Relaxed structures from a DFT study of HF adsorbed on bare Si0.5Ge0.5(100), with buckled dimers (p(2×2))

They can include metastable forms and reference structures, such as a clean host or a free molecule. Learned potentials proposed many of the starting structures, and made any amorphous part.

A slab (FGe28H17Si28), relaxed in r2SCAN+rVV10 with the first 32 atoms held:
74
Lattice="11.0667 0 0 0 11.0667 0 0 0 27" pbc="T T F"
H 3.598 0.842 5.015
H 9.121 0.841 5.006
H 4.704 1.916 5.021
H 10.257 1.954 5.036
H 0.807 3.582 5.037
H 6.372 3.599 5.017
H 1.93 4.685 5.029
H 7.483 4.721 5.046
H 9.133 6.326 5.044
H 3.584 6.371 5
H 4.724 7.489 5.036
H 10.237 7.505 5.044
H 0.831 9.102 5.049
H 6.342 9.119 5.042
H 1.928 10.234 5.017
H 7.467 10.225 5.018
Ge 2.767 0 5.959
Ge 8.3 0 5.959
Si 0 2.767 5.959
Ge 5.533 2.767 5.959
Ge 2.767 5.533 5.959
Si 8.3 5.533 5.959
Si 0 8.3 5.959
Si 5.533 8.3 5.959
Si 1.383 1.383 7.343
Ge 6.917 1.383 7.343
Si 4.15 4.15 7.343
Ge 9.683 4.15 7.343
Si 1.383 6.917 7.343
Si 6.917 6.917 7.343
Ge 4.15 9.683 7.343
Ge 9.683 9.683 7.343
Si 2.71 2.833 8.668
Si 0.043 5.527 8.704
Ge 5.548 5.511 8.725
Ge 2.771 8.252 8.738
Si 8.248 8.324 8.688
Si 5.542 11.062 8.717
Ge 11.063 0.034 8.759
Ge 8.346 2.717 8.79
Ge 4.111 1.427 9.971
Ge 9.652 6.921 9.985
Si 1.413 9.686 10.03
Si 1.349 4.144 10.139
Si 6.958 4.14 10.069
Si 9.723 1.376 10.245
Ge 4.182 6.893 10.224
Ge 6.894 9.684 10.173
Si 2.757 0.009 11.308
Ge 5.563 2.76 11.423
Si 8.284 5.55 11.363
Ge 0.014 8.321 11.399
Si 0.036 2.762 11.575
Ge 2.742 5.474 11.627
Si 5.542 8.299 11.627
Ge 8.34 11.044 11.668
Si 1.49 1.329 12.822
Si 4.029 9.747 12.759
Ge 9.601 4.181 12.879
Si 7.014 6.879 12.863
Ge 4.068 3.963 13.047
Ge 1.445 7.045 13.025
Si 9.644 9.496 12.993
Ge 6.956 1.496 13.05
Si 6.186 4.826 13.641
Si 0.642 10.366 13.596
Si 10.375 6.279 13.682
Si 4.85 0.626 13.756
Ge 2.401 8.888 14.424
Ge 3.094 2.182 14.539
Ge 7.885 3.302 14.548
Ge 8.655 7.813 14.494
H 4.245 9.916 15.679
F 4.97 10.527 15.78

A slab (FGe28H17Si28), relaxed in r2SCAN+rVV10 with the first 32 atoms held:
74
Lattice="11.0667 0 0 0 11.0667 0 0 0 27" pbc="T T F"
H 3.598 0.842 5.015
H 9.121 0.841 5.006
H 4.704 1.916 5.021
H 10.257 1.954 5.036
H 0.807 3.582 5.037
H 6.372 3.599 5.017
H 1.93 4.685 5.029
H 7.483 4.721 5.046
H 9.133 6.326 5.044
H 3.584 6.371 5
H 4.724 7.489 5.036
H 10.237 7.505 5.044
H 0.831 9.102 5.049
H 6.342 9.119 5.042
H 1.928 10.234 5.017
H 7.467 10.225 5.018
Ge 2.767 0 5.959
Ge 8.3 0 5.959
Si 0 2.767 5.959
Ge 5.533 2.767 5.959
Ge 2.767 5.533 5.959
Si 8.3 5.533 5.959
Si 0 8.3 5.959
Si 5.533 8.3 5.959
Si 1.383 1.383 7.343
Ge 6.917 1.383 7.343
Si 4.15 4.15 7.343
Ge 9.683 4.15 7.343
Si 1.383 6.917 7.343
Si 6.917 6.917 7.343
Ge 4.15 9.683 7.343
Ge 9.683 9.683 7.343
Si 2.71 2.83 8.67
Si 0.038 5.531 8.704
Ge 5.545 5.515 8.726
Ge 2.772 8.248 8.738
Si 8.245 8.325 8.689
Si 5.549 11.059 8.713
Ge 0.005 0.031 8.763
Ge 8.343 2.718 8.79
Ge 4.104 1.403 9.964
Ge 9.642 6.92 9.988
Si 1.407 9.665 10.038
Si 6.947 4.136 10.069
Si 1.351 4.152 10.133
Si 9.727 1.38 10.238
Ge 4.187 6.9 10.23
Ge 6.897 9.688 10.18
Si 2.78 11.037 11.309
Ge 5.516 2.774 11.417
Si 8.276 5.539 11.363
Ge 11.038 8.336 11.407
Si 0.038 2.772 11.562
Ge 2.715 5.507 11.627
Si 5.544 8.308 11.64
Ge 8.349 11.056 11.667
Si 1.508 1.314 12.75
Si 4.049 9.734 12.832
Ge 9.619 4.203 12.877
Si 7.029 6.895 12.864
Ge 6.983 1.533 13.039
Ge 1.448 7.101 13.021
Si 9.665 9.533 13.011
Ge 4.062 4.015 13.054
Si 4.861 0.69 13.632
Si 6.196 4.857 13.665
Si 10.39 6.314 13.658
Si 0.645 10.427 13.717
Ge 3.108 2.168 14.458
Ge 7.903 3.325 14.546
Ge 8.671 7.83 14.498
Ge 2.414 8.884 14.51
F 0.506 0.5 15.747
H 1.231 1.113 15.664
